Relaxed structures: Fm-3m PbTe(100) on I-42m Cu2CdSnTe4(001)

2 cells of PbTe(100) on 1 of Cu2CdSnTe4(001), with [010] along [100]; the film is strained by −4.5% and −4.5% in the plane and −0.1% along its normal. The learned potential PET-MAD placed the film on the substrate, for up to three pairs of terminations. DFT then relaxed up to 6 Å on each side of the interface, with the rest of the substrate held and the rest of the film rigid, and the same atoms of each slab alone.

The interface (4 Cd, 8 Cu, 14 Pb, 4 Sn and 30 Te atoms), relaxed in r2SCAN+rVV10:
60
Lattice="6.2137 0 0 0 6.2137 0 0 0 60.48" pbc="T T F"
Cu 3.115 0.028 7.843
Te 4.884 1.679 7.837
Te 1.371 4.562 7.837
Cd 3.104 3.095 9.545
Sn 6.209 6.207 9.617
Te 1.55 1.54 11.354
Te 4.655 4.668 11.353
Cu 3.107 0 12.68
Cu 0 3.107 12.68
Te 4.648 1.566 14.014
Te 1.566 4.648 14.014
Cd 0 0 15.768
Sn 3.107 3.107 15.768
Te 1.566 1.566 17.522
Te 4.648 4.648 17.522
Cu 3.107 0 18.856
Cu 0 3.107 18.856
Te 4.673 1.541 20.19
Te 1.541 4.673 20.19
Sn 0 0 21.943
Cd 3.107 3.107 21.943
Te 1.541 1.541 23.697
Te 4.673 4.673 23.697
Cu 3.107 0 25.031
Cu 0 3.107 25.031
Te 4.638 1.578 26.352
Te 1.573 4.637 26.352
Cd 6.212 0 28.071
Sn 3.104 3.107 28.124
Te 1.627 1.48 29.825
Te 4.569 4.747 29.824
Cu 6.208 3.118 30.893
Te 4.777 1.629 32.787
Te 1.42 4.593 32.79
Pb 1.672 1.493 33.12
Pb 4.526 4.727 33.12
Pb 4.715 1.6 36.104
Pb 1.478 4.623 36.109
Te 1.591 1.53 36.292
Te 4.603 4.694 36.292
Pb 1.542 1.56 39.497
Te 4.649 1.56 39.497
Te 1.542 4.667 39.497
Pb 4.649 4.667 39.497
Te 1.542 1.56 42.748
Pb 4.649 1.56 42.748
Pb 1.542 4.667 42.748
Te 4.649 4.667 42.748
Pb 1.542 1.56 45.998
Te 4.649 1.56 45.998
Te 1.542 4.667 45.998
Pb 4.649 4.667 45.998
Te 1.545 1.554 49.218
Te 4.652 4.661 49.218
Pb 4.651 1.557 49.473
Pb 1.544 4.664 49.473
Pb 1.543 1.564 52.322
Pb 4.65 4.671 52.322
Te 4.649 1.559 52.653
Te 1.542 4.666 52.653

The strained slab of Fm-3m PbTe(100) alone (14 Pb and 14 Te atoms), relaxed in r2SCAN+rVV10:
28
Lattice="6.2137 0 0 0 6.2137 0 0 0 33.6" pbc="T T F"
Te 4.637 1.569 6.963
Te 1.531 4.676 6.963
Pb 1.529 1.568 7.189
Pb 4.636 4.675 7.189
Pb 4.641 1.565 10.147
Pb 1.534 4.671 10.147
Te 1.534 1.565 10.279
Te 4.641 4.672 10.279
Pb 1.531 1.567 13.545
Te 4.638 1.567 13.545
Te 1.531 4.674 13.545
Pb 4.638 4.674 13.545
Te 1.531 1.567 16.795
Pb 4.638 1.567 16.795
Pb 1.531 4.674 16.795
Te 4.638 4.674 16.795
Pb 1.531 1.567 20.045
Te 4.638 1.567 20.045
Te 1.531 4.674 20.045
Pb 4.638 4.674 20.045
Te 1.534 1.562 23.266
Te 4.64 4.669 23.266
Pb 4.64 1.565 23.52
Pb 1.533 4.672 23.52
Pb 1.532 1.572 26.369
Pb 4.638 4.679 26.369
Te 4.638 1.567 26.701
Te 1.531 4.673 26.701
